Relaxed surfaces of Ni3Ti7 (P4/mmm)

Miller indices refer to the conventional cell with roughly a = 3.0 Å, c = 17.0 Å. A slab's termination, or an adsorbate's site, needn't be the most stable one. Unless it was free, the lattice is the bulk crystal's, which may come from another functional.

A (001) slab (3 Ni and 7 Ti atoms), relaxed in r2SCAN with the first 4 atoms held:
10
Lattice="2.9831 0 0 0 2.9831 0 0 0 29.353" pbc="T T F"
Ti 1.492 1.492 12.207
Ni 0 0 13.736
Ti 1.492 1.492 15.265
Ti 0 0 17.074
Ti 0 0 7.414
Ni 1.492 1.492 8.733
Ti 0 0 10.369
Ni 1.492 1.492 18.612
Ti 0 0 20.121
Ti 1.492 1.492 21.886

A (110) slab (15 Ni and 35 Ti atoms), relaxed in r2SCAN:
50
Lattice="4.2188 0 0 0 16.534 0 0 0 23.1376" pbc="T T F"
Ti 2.109 1.459 7.413
Ti 0 3.416 7.402
Ti 0 6.33 7.383
Ti 0 10.204 7.383
Ti 0 13.118 7.402
Ti 2.109 15.075 7.413
Ni 0 0 7.528
Ni 2.109 4.86 7.534
Ti 2.109 8.267 7.528
Ni 2.109 11.674 7.534
Ni 0 4.879 9.348
Ni 0 11.655 9.348
Ni 2.109 0 9.367
Ti 0 8.267 9.397
Ti 0 1.55 9.456
Ti 2.109 3.327 9.457
Ti 2.109 6.406 9.473
Ti 2.109 10.128 9.473
Ti 2.109 13.207 9.457
Ti 0 14.984 9.456
Ni 0 0 11.569
Ti 2.109 1.526 11.569
Ti 0 3.363 11.569
Ni 2.109 4.878 11.569
Ti 0 6.42 11.569
Ti 2.109 8.267 11.569
Ti 0 10.114 11.569
Ni 2.109 11.656 11.569
Ti 0 13.171 11.569
Ti 2.109 15.009 11.569
Ti 0 1.55 13.681
Ti 2.109 3.327 13.681
Ti 2.109 6.406 13.664
Ti 0 8.267 13.741
Ti 2.109 10.128 13.664
Ti 2.109 13.207 13.681
Ti 0 14.984 13.681
Ni 2.109 0 13.77
Ni 0 4.879 13.79
Ni 0 11.655 13.79
Ni 0 0 15.609
Ni 2.109 4.86 15.604
Ti 2.109 8.267 15.609
Ni 2.109 11.674 15.604
Ti 2.109 1.459 15.724
Ti 0 3.416 15.736
Ti 0 13.118 15.736
Ti 2.109 15.075 15.724
Ti 0 6.33 15.755
Ti 0 10.204 15.755

A (105) slab (15 Ni and 35 Ti atoms), relaxed in r2SCAN:
50
Lattice="2.9831 0 0 0 22.2677 0 0 0 23.8649" pbc="T T F"
Ti 0 4.574 7.324
Ti 1.492 20.335 7.444
Ti 0 0.532 7.509
Ti 0 13.743 7.488
Ti 1.492 16.22 7.533
Ti 1.492 7.17 7.598
Ti 0 9.629 7.575
Ni 1.492 2.608 7.736
Ni 1.492 11.702 7.836
Ni 0 18.298 7.794
Ni 0 16.272 9.536
Ni 1.492 0.62 9.566
Ti 0 2.758 9.636
Ti 1.492 5.177 9.61
Ni 1.492 9.682 9.566
Ti 1.492 18.434 9.716
Ti 0 20.781 9.717
Ti 0 11.833 9.764
Ti 1.492 14.174 9.764
Ti 0 7.583 9.855
Ti 0 0.748 11.836
Ti 0 9.777 11.842
Ti 1.492 16.393 11.793
Ni 1.492 20.909 11.83
Ti 1.492 3.141 11.932
Ni 0 14.275 11.932
Ti 0 5.534 12.029
Ni 1.492 7.64 12.035
Ti 0 18.773 12.023
Ti 1.492 12.156 12.072
Ti 0 20.966 14.01
Ti 0 7.769 14.148
Ti 1.492 10.115 14.149
Ti 1.492 14.376 14.101
Ti 0 16.717 14.101
Ti 0 3.524 14.229
Ti 1.492 1.105 14.255
Ni 1.492 5.662 14.299
Ni 0 12.278 14.329
Ni 1.492 18.868 14.299
Ni 1.492 16.848 16.029
Ni 1.492 3.674 16.129
Ni 0 10.252 16.071
Ti 1.492 12.33 16.332
Ti 0 18.921 16.29
Ti 1.492 21.38 16.267
Ti 0 5.75 16.356
Ti 1.492 8.214 16.42
Ti 0 14.807 16.377
Ti 0 1.708 16.541

A (111) slab (30 Ni and 70 Ti atoms), relaxed in r2SCAN:
100
Lattice="8.4376 0 0 2.1094 16.6681 0 0 0 25.1621" pbc="T T F"
Ni 8.434 0.358 7.618
Ti 2.269 1.268 7.737
Ti 6.165 1.276 7.733
Ti 8.441 3.232 7.793
Ti 4.215 3.39 7.853
Ni 2.081 4.768 8.165
Ni 6.356 4.766 8.164
Ti 4.221 6.237 8.217
Ti 8.435 6.212 8.201
Ti 2.105 8.153 8.579
Ti 6.332 8.158 8.578
Ti 4.208 10.12 8.673
Ti 8.449 10.134 8.679
Ni 2.112 11.6 8.979
Ni 6.327 11.555 8.978
Ti 4.248 13.064 8.992
Ti 8.409 13.061 8.987
Ti 2.113 14.956 9.272
Ti 6.325 15.068 9.313
Ni 4.172 16.415 9.517
Ni 8.486 16.414 9.502
Ti 4.218 1.298 9.684
Ti 8.437 1.276 9.695
Ti 2.112 3.01 9.881
Ti 6.325 3.016 9.879
Ni 8.44 4.487 9.888
Ni 4.216 4.55 9.99
Ti 2.093 6.06 10.279
Ti 6.344 6.058 10.281
Ti 4.218 7.925 10.428
Ti 8.438 7.941 10.423
Ti 2.116 9.79 10.723
Ti 6.322 9.79 10.723
Ni 4.227 11.38 10.755
Ni 8.43 11.375 10.775
Ti 2.112 12.831 11.066
Ti 6.326 12.858 11.058
Ti 4.218 14.581 11.313
Ti 8.438 14.577 11.292
Ni 2.103 16.077 11.448
Ni 6.329 16.075 11.523
Ti 2.115 0.974 11.782
Ti 6.321 0.981 11.768
Ti 4.219 2.804 12.004
Ti 8.437 2.824 11.996
Ni 2.134 4.298 12.18
Ni 6.304 4.289 12.195
Ti 4.218 5.827 12.364
Ti 8.438 5.82 12.358
Ti 2.109 7.667 12.581
Ti 6.328 7.667 12.581
Ti 4.218 9.513 12.804
Ti 8.438 9.507 12.798
Ni 2.085 11.035 12.983
Ni 6.352 11.044 12.967
Ti 4.22 12.509 13.166
Ti 8.438 12.529 13.158
Ti 2.103 14.36 13.38
Ti 6.336 14.352 13.394
Ni 8.437 15.926 13.639
Ni 4.225 15.924 13.715
Ti 8.438 0.752 13.849
Ti 4.219 0.757 13.87
Ti 2.107 2.502 14.097
Ti 6.33 2.476 14.104
Ni 4.226 3.958 14.387
Ni 8.429 3.954 14.407
Ti 2.103 5.543 14.439
Ti 6.334 5.543 14.439
Ti 4.218 7.392 14.74
Ti 8.438 7.408 14.734
Ti 2.126 9.274 14.883
Ti 6.312 9.275 14.881
Ni 8.44 10.784 15.172
Ni 4.217 10.847 15.274
Ti 2.107 12.323 15.281
Ti 6.332 12.317 15.284
Ti 8.438 14.035 15.478
Ti 4.219 14.057 15.467
Ni 2.156 15.587 15.646
Ni 6.28 15.588 15.66
Ti 6.331 0.265 15.849
Ti 2.106 0.377 15.89
Ti 4.247 2.273 16.175
Ti 8.409 2.27 16.17
Ni 2.107 3.734 16.183
Ni 6.329 3.779 16.184
Ti 4.207 5.2 16.483
Ti 8.448 5.213 16.49
Ti 2.114 7.181 16.583
Ti 6.324 7.175 16.584
Ti 8.435 9.096 16.945
Ti 4.222 9.121 16.962
Ni 2.138 10.565 16.997
Ni 6.3 10.568 16.998
Ti 8.441 11.944 17.309
Ti 4.215 12.101 17.369
Ti 1.949 14.065 17.425
Ti 6.491 14.058 17.429
Ni 4.222 14.975 17.544
